Relaxed structures: I4/mmm TiGa3(001) on P-43m Cu3NbS4(110)

6 cells of TiGa3(001) on 2 of Cu3NbS4(110), with [100] along [1-10]; the film is strained by +2.7% and −3.2% in the plane and +0.7% along its normal. The learned potential PET-MAD placed the film on the substrate, for up to three pairs of terminations. DFT then relaxed up to 6 Å on each side of the interface, with the rest of the substrate held and the rest of the film rigid, and the same atoms of each slab alone.

The interface (30 Cu, 54 Ga, 10 Nb, 40 S and 18 Ti atoms), relaxed in r2SCAN+rVV10:
152
Lattice="0 7.7043 0 -10.8955 0 0 0 0 44.8" pbc="T T F"
S -6.721 4.192 7.063
S -1.273 4.192 7.063
Cu -7.93 5.982 7.502
Cu -2.482 5.982 7.502
Nb -8.159 3.847 8.885
Nb -2.711 3.847 8.885
S -9.537 2.036 8.952
S -4.089 2.036 8.952
Cu -10.883 3.936 8.987
Cu -5.435 3.936 8.987
S -9.496 5.806 9.059
S -4.048 5.806 9.059
S -6.861 3.815 10.805
S -1.413 3.815 10.805
S -6.837 0.001 10.922
S -1.389 0.001 10.922
Cu -8.23 1.929 10.855
Cu -2.782 1.929 10.855
Cu -8.129 5.737 10.911
Cu -2.681 5.737 10.911
Nb -8.172 0 12.805
Cu -5.448 0 12.805
Nb -2.724 0 12.805
Cu 0 0 12.805
S -9.506 1.887 12.805
S -4.059 1.887 12.805
S -9.506 5.817 12.805
S -4.059 5.817 12.805
S -6.837 0 14.692
S -1.389 0 14.692
Cu -8.172 1.926 14.731
Cu -2.724 1.926 14.731
Cu -8.172 5.778 14.731
Cu -2.724 5.778 14.731
S -6.837 3.852 14.769
S -1.389 3.852 14.769
S -9.506 1.965 16.657
S -4.059 1.965 16.657
Nb -8.172 3.852 16.657
Cu -5.448 3.852 16.657
Nb -2.724 3.852 16.657
Cu 0 3.852 16.657
S -9.506 5.74 16.657
S -4.059 5.74 16.657
S -6.837 3.852 18.544
S -1.389 3.852 18.544
S -6.837 0 18.622
S -1.389 0 18.622
Cu -8.172 1.926 18.583
Cu -2.724 1.926 18.583
Cu -8.172 5.778 18.583
Cu -2.724 5.778 18.583
Nb -8.172 0 20.509
Cu -5.448 0 20.509
Nb -2.724 0 20.509
Cu 0 0 20.509
S -9.506 1.887 20.509
S -4.059 1.887 20.509
S -9.506 5.817 20.509
S -4.059 5.817 20.509
S -1.335 0.036 22.339
S -1.366 3.724 22.276
Cu -2.493 5.676 22.292
S -6.795 0.022 22.367
Cu -8.151 1.971 22.398
Cu -2.838 1.951 22.445
S -6.93 3.807 22.356
Cu -8.123 5.729 22.387
Cu -5.187 3.542 23.73
Cu -10.643 3.824 23.995
S -9.549 5.745 24.261
Nb -2.43 3.774 24.399
S -2.955 6.051 24.543
S -3.999 1.883 24.552
Nb -7.835 4.122 24.725
S -5.904 5.551 24.712
S -8.13 1.713 24.91
Cu -6.407 0.045 24.967
S -0.674 2.007 25.1
Cu -0.747 5.987 25.08
Ga -4.409 0.09 26.761
Ti -6.266 2.045 26.763
Ti -2.571 2.021 26.833
Ti -9.765 2.1 26.823
Ga -0.762 3.992 26.753
Ga -0.701 0.036 26.855
Ti -9.736 5.804 26.869
Ti -2.582 5.859 26.926
Ga -8.041 0.064 26.999
Ga -4.387 3.946 27.048
Ti -6.244 5.857 26.955
Ga -7.986 3.966 27.321
Ga -2.546 0.081 29.031
Ga -4.374 1.976 29.033
Ga -0.741 2.007 29.026
Ga -9.86 0.104 29.11
Ga -6.168 0.101 29.075
Ga -8.022 1.987 29.11
Ga -9.879 3.935 29.145
Ga -2.529 3.931 29.07
Ga -4.363 5.894 29.101
Ga -0.729 5.862 29.063
Ga -6.16 3.934 29.178
Ga -8.035 5.892 29.166
Ti -8.009 0.096 31.247
Ti -4.374 0.101 31.25
Ti -0.759 0.098 31.235
Ti -0.757 3.947 31.234
Ga -9.841 2.021 31.331
Ga -6.189 2.015 31.32
Ga -2.566 2.021 31.287
Ti -8.011 3.944 31.286
Ti -4.379 3.946 31.261
Ga -9.839 5.874 31.332
Ga -6.187 5.882 31.326
Ga -2.566 5.877 31.302
Ga -9.829 0.094 33.461
Ga -6.197 0.094 33.461
Ga -2.565 0.094 33.461
Ga -8.013 2.021 33.462
Ga -4.381 2.021 33.462
Ga -0.749 2.021 33.462
Ga -9.829 3.947 33.461
Ga -6.197 3.947 33.461
Ga -2.565 3.947 33.461
Ga -8.013 5.873 33.462
Ga -4.381 5.873 33.462
Ga -0.749 5.873 33.462
Ti -9.83 2.013 35.568
Ti -6.198 2.013 35.568
Ti -2.566 2.013 35.568
Ti -9.83 5.865 35.568
Ti -6.198 5.865 35.568
Ti -2.566 5.865 35.568
Ga -8.01 0.089 35.689
Ga -4.378 0.089 35.689
Ga -0.746 0.089 35.689
Ga -8.01 3.942 35.689
Ga -4.378 3.942 35.689
Ga -0.746 3.942 35.689
Ga -8.014 2.023 37.817
Ga -4.382 2.023 37.817
Ga -0.751 2.023 37.817
Ga -8.014 5.875 37.817
Ga -4.382 5.875 37.817
Ga -0.751 5.875 37.817
Ga -9.828 0.097 37.857
Ga -6.196 0.097 37.857
Ga -2.564 0.097 37.857
Ga -9.828 3.95 37.857
Ga -6.196 3.95 37.857
Ga -2.564 3.95 37.857

The strained slab of I4/mmm TiGa3(001) alone (54 Ga and 18 Ti atoms), relaxed in r2SCAN+rVV10:
72
Lattice="0 7.7043 0 -10.8955 0 0 0 0 25.6" pbc="T T F"
Ga -8.033 0.104 7.212
Ga -4.394 0.104 7.211
Ga -0.767 0.104 7.21
Ga -8.033 3.956 7.212
Ga -4.394 3.956 7.211
Ga -0.766 3.956 7.208
Ti -9.849 2.03 7.582
Ti -6.213 2.03 7.585
Ti -2.579 2.03 7.582
Ti -9.849 5.882 7.582
Ti -6.213 5.883 7.585
Ti -2.579 5.882 7.582
Ga -9.844 0.106 9.649
Ga -6.213 0.106 9.644
Ga -2.583 0.106 9.649
Ga -8.031 2.032 9.639
Ga -4.397 2.033 9.64
Ga -0.766 2.032 9.641
Ga -9.844 3.958 9.649
Ga -6.214 3.958 9.644
Ga -2.581 3.959 9.649
Ga -8.031 5.885 9.64
Ga -4.397 5.884 9.64
Ga -0.766 5.885 9.641
Ga -9.846 2.031 11.809
Ga -6.215 2.031 11.807
Ga -2.583 2.031 11.808
Ga -9.846 5.883 11.809
Ga -6.214 5.883 11.808
Ga -2.583 5.883 11.808
Ti -8.03 0.105 11.895
Ti -4.399 0.105 11.895
Ti -0.767 0.105 11.895
Ti -8.03 3.957 11.895
Ti -4.399 3.957 11.895
Ti -0.767 3.957 11.896
Ga -9.847 0.108 14.062
Ga -6.215 0.108 14.062
Ga -2.583 0.108 14.062
Ga -8.03 2.035 14.063
Ga -4.399 2.035 14.063
Ga -0.767 2.035 14.063
Ga -9.847 3.961 14.062
Ga -6.215 3.961 14.062
Ga -2.583 3.961 14.062
Ga -8.03 5.887 14.063
Ga -4.399 5.887 14.063
Ga -0.767 5.887 14.063
Ti -9.847 2.027 16.169
Ti -6.215 2.027 16.169
Ti -2.584 2.027 16.169
Ti -9.847 5.879 16.169
Ti -6.215 5.879 16.169
Ti -2.584 5.879 16.169
Ga -8.028 0.103 16.29
Ga -4.396 0.103 16.29
Ga -0.764 0.103 16.29
Ga -8.028 3.955 16.29
Ga -4.396 3.955 16.29
Ga -0.764 3.955 16.29
Ga -8.032 2.037 18.418
Ga -4.4 2.037 18.418
Ga -0.768 2.037 18.418
Ga -8.032 5.889 18.418
Ga -4.4 5.889 18.418
Ga -0.768 5.889 18.418
Ga -9.845 0.111 18.458
Ga -6.213 0.111 18.458
Ga -2.582 0.111 18.458
Ga -9.845 3.963 18.458
Ga -6.213 3.963 18.458
Ga -2.582 3.963 18.458

The interface (30 Cu, 54 Ga, 10 Nb, 40 S and 18 Ti atoms), relaxed in r2SCAN+rVV10:
152
Lattice="0 7.7043 0 -10.8955 0 0 0 0 46.08" pbc="T T F"
S -6.721 4.192 6.962
S -1.273 4.192 6.962
Cu -7.93 5.982 7.402
Cu -2.482 5.982 7.402
Nb -8.159 3.847 8.785
Nb -2.711 3.847 8.785
S -9.537 2.036 8.852
S -4.089 2.036 8.852
Cu -10.883 3.936 8.887
Cu -5.435 3.936 8.887
S -9.496 5.806 8.959
S -4.048 5.806 8.959
S -6.861 3.815 10.705
S -1.413 3.815 10.705
S -6.837 0.001 10.822
S -1.389 0.001 10.822
Cu -8.23 1.929 10.755
Cu -2.782 1.929 10.755
Cu -8.129 5.737 10.811
Cu -2.681 5.737 10.811
Nb -8.172 0 12.704
Cu -5.448 0 12.704
Nb -2.724 0 12.704
Cu 0 0 12.704
S -9.506 1.887 12.704
S -4.059 1.887 12.704
S -9.506 5.817 12.704
S -4.059 5.817 12.704
S -6.837 0 14.592
S -1.389 0 14.592
Cu -8.172 1.926 14.63
Cu -2.724 1.926 14.63
Cu -8.172 5.778 14.63
Cu -2.724 5.778 14.63
S -6.837 3.852 14.669
S -1.389 3.852 14.669
S -9.506 1.965 16.557
S -4.059 1.965 16.557
Nb -8.172 3.852 16.557
Cu -5.448 3.852 16.557
Nb -2.724 3.852 16.557
Cu 0 3.852 16.557
S -9.506 5.74 16.557
S -4.059 5.74 16.557
S -6.837 3.852 18.444
S -1.389 3.852 18.444
S -6.837 0 18.521
S -1.389 0 18.521
Cu -8.172 1.926 18.483
Cu -2.724 1.926 18.483
Cu -8.172 5.778 18.483
Cu -2.724 5.778 18.483
Nb -8.172 0 20.409
Cu -5.448 0 20.409
Nb -2.724 0 20.409
Cu 0 0 20.409
S -9.506 1.887 20.409
S -4.059 1.887 20.409
S -9.506 5.817 20.409
S -4.059 5.817 20.409
S -1.512 3.904 22.188
S -6.835 0.046 22.295
S -1.387 0.009 22.297
Cu -2.718 1.931 22.274
Cu -8.173 2.025 22.339
Cu -8.142 5.798 22.36
Cu -2.793 5.838 22.388
S -6.873 3.919 22.486
Cu -10.846 3.917 23.786
S -9.559 2.082 24.15
S -9.6 5.808 24.11
S -3.97 1.914 24.173
Cu -5.402 3.704 24.184
Nb -2.702 3.807 24.191
S -3.998 5.723 24.408
Nb -8.218 3.897 24.451
S -1.171 3.909 25.869
S -6.595 3.13 26.04
Cu -2.461 5.848 26.246
Cu -9.352 5.933 26.313
Ga -9.541 0.256 27.672
Ga -2.221 0.225 27.839
Ga -9.452 4.111 27.888
Ga -5.838 0.263 28.008
Ga -4.016 2.027 27.992
Ga -5.927 4.177 28.039
Ga -7.601 6.108 28
Ga -0.422 6.056 27.997
Ga -7.849 2.135 28.091
Ga -2.252 3.981 28.126
Ga -4.125 6.048 28.11
Ga -0.318 2.115 28.151
Ti -7.704 0.251 30.143
Ga -5.853 2.116 30.084
Ti -4.079 4.044 30.085
Ti -7.693 4.054 30.13
Ti -0.42 4.072 30.099
Ga -9.482 6.008 30.052
Ga -2.248 5.987 30.148
Ti -4.048 0.167 30.227
Ti -0.432 0.193 30.172
Ga -2.263 2.094 30.228
Ga -9.527 2.139 30.329
Ga -5.899 6.015 30.286
Ga -9.515 0.207 32.331
Ga -7.671 2.134 32.349
Ga -4.079 2.126 32.345
Ga -9.516 4.071 32.335
Ga -5.88 4.052 32.331
Ga -2.242 4.06 32.33
Ga -7.721 5.982 32.345
Ga -0.42 5.991 32.326
Ga -5.89 0.209 32.353
Ga -2.244 0.194 32.351
Ga -0.45 2.131 32.372
Ga -4.056 5.983 32.36
Ti -9.512 2.132 34.489
Ti -5.881 2.132 34.489
Ti -2.249 2.132 34.489
Ti -9.512 5.984 34.489
Ti -5.881 5.984 34.489
Ti -2.249 5.984 34.489
Ga -7.694 0.206 34.618
Ga -4.062 0.206 34.618
Ga -0.431 0.206 34.618
Ga -7.694 4.058 34.618
Ga -4.062 4.058 34.618
Ga -0.431 4.058 34.618
Ga -9.51 0.205 36.75
Ga -5.878 0.205 36.75
Ga -2.246 0.205 36.75
Ga -7.693 2.131 36.757
Ga -4.061 2.131 36.757
Ga -0.43 2.131 36.757
Ga -9.51 4.058 36.75
Ga -5.878 4.058 36.75
Ga -2.246 4.058 36.75
Ga -7.693 5.983 36.757
Ga -4.061 5.983 36.757
Ga -0.43 5.983 36.757
Ti -7.691 0.194 38.846
Ti -4.059 0.194 38.846
Ti -0.427 0.194 38.846
Ti -7.691 4.046 38.846
Ti -4.059 4.046 38.846
Ti -0.427 4.046 38.846
Ga -9.507 2.115 39.17
Ga -5.875 2.115 39.17
Ga -2.243 2.115 39.17
Ga -9.507 5.967 39.17
Ga -5.875 5.967 39.17
Ga -2.243 5.967 39.17

The strained slab of I4/mmm TiGa3(001) alone (54 Ga and 18 Ti atoms), relaxed in r2SCAN+rVV10:
72
Lattice="0 7.7043 0 -10.8955 0 0 0 0 25.6" pbc="T T F"
Ga -9.537 0.251 7.222
Ga -5.905 0.251 7.223
Ga -2.273 0.251 7.223
Ga -7.721 2.176 7.234
Ga -4.089 2.177 7.234
Ga -0.457 2.176 7.234
Ga -9.537 4.103 7.221
Ga -5.905 4.103 7.223
Ga -2.273 4.103 7.223
Ga -7.72 6.029 7.232
Ga -4.089 6.029 7.234
Ga -0.458 6.029 7.232
Ti -7.721 0.25 9.4
Ti -4.089 0.249 9.4
Ti -0.457 0.25 9.4
Ga -9.537 2.176 9.407
Ga -5.905 2.176 9.408
Ga -2.273 2.176 9.408
Ti -7.721 4.102 9.4
Ti -4.089 4.102 9.4
Ti -0.457 4.102 9.4
Ga -9.537 6.028 9.406
Ga -5.906 6.028 9.407
Ga -2.273 6.028 9.407
Ga -9.537 0.249 11.576
Ga -5.905 0.249 11.576
Ga -2.273 0.249 11.576
Ga -7.721 2.175 11.596
Ga -4.089 2.175 11.596
Ga -0.458 2.175 11.596
Ga -9.537 4.101 11.576
Ga -5.905 4.101 11.576
Ga -2.273 4.101 11.576
Ga -7.721 6.027 11.596
Ga -4.089 6.027 11.596
Ga -0.457 6.027 11.596
Ti -9.538 2.174 13.733
Ti -5.906 2.174 13.733
Ti -2.274 2.174 13.733
Ti -9.538 6.026 13.733
Ti -5.906 6.026 13.733
Ti -2.274 6.026 13.733
Ga -7.72 0.248 13.862
Ga -4.088 0.248 13.862
Ga -0.456 0.248 13.862
Ga -7.72 4.1 13.862
Ga -4.088 4.1 13.862
Ga -0.456 4.1 13.862
Ga -9.535 0.247 15.995
Ga -5.903 0.247 15.995
Ga -2.272 0.247 15.995
Ga -7.719 2.172 16.001
Ga -4.087 2.172 16.001
Ga -0.455 2.172 16.001
Ga -9.535 4.099 15.995
Ga -5.903 4.099 15.995
Ga -2.272 4.099 15.995
Ga -7.719 6.025 16.001
Ga -4.087 6.025 16.001
Ga -0.455 6.025 16.001
Ti -7.716 0.236 18.09
Ti -4.084 0.236 18.09
Ti -0.453 0.236 18.09
Ti -7.716 4.088 18.09
Ti -4.084 4.088 18.09
Ti -0.453 4.088 18.09
Ga -9.532 2.157 18.415
Ga -5.9 2.157 18.415
Ga -2.268 2.157 18.415
Ga -9.532 6.009 18.415
Ga -5.9 6.009 18.415
Ga -2.268 6.009 18.415
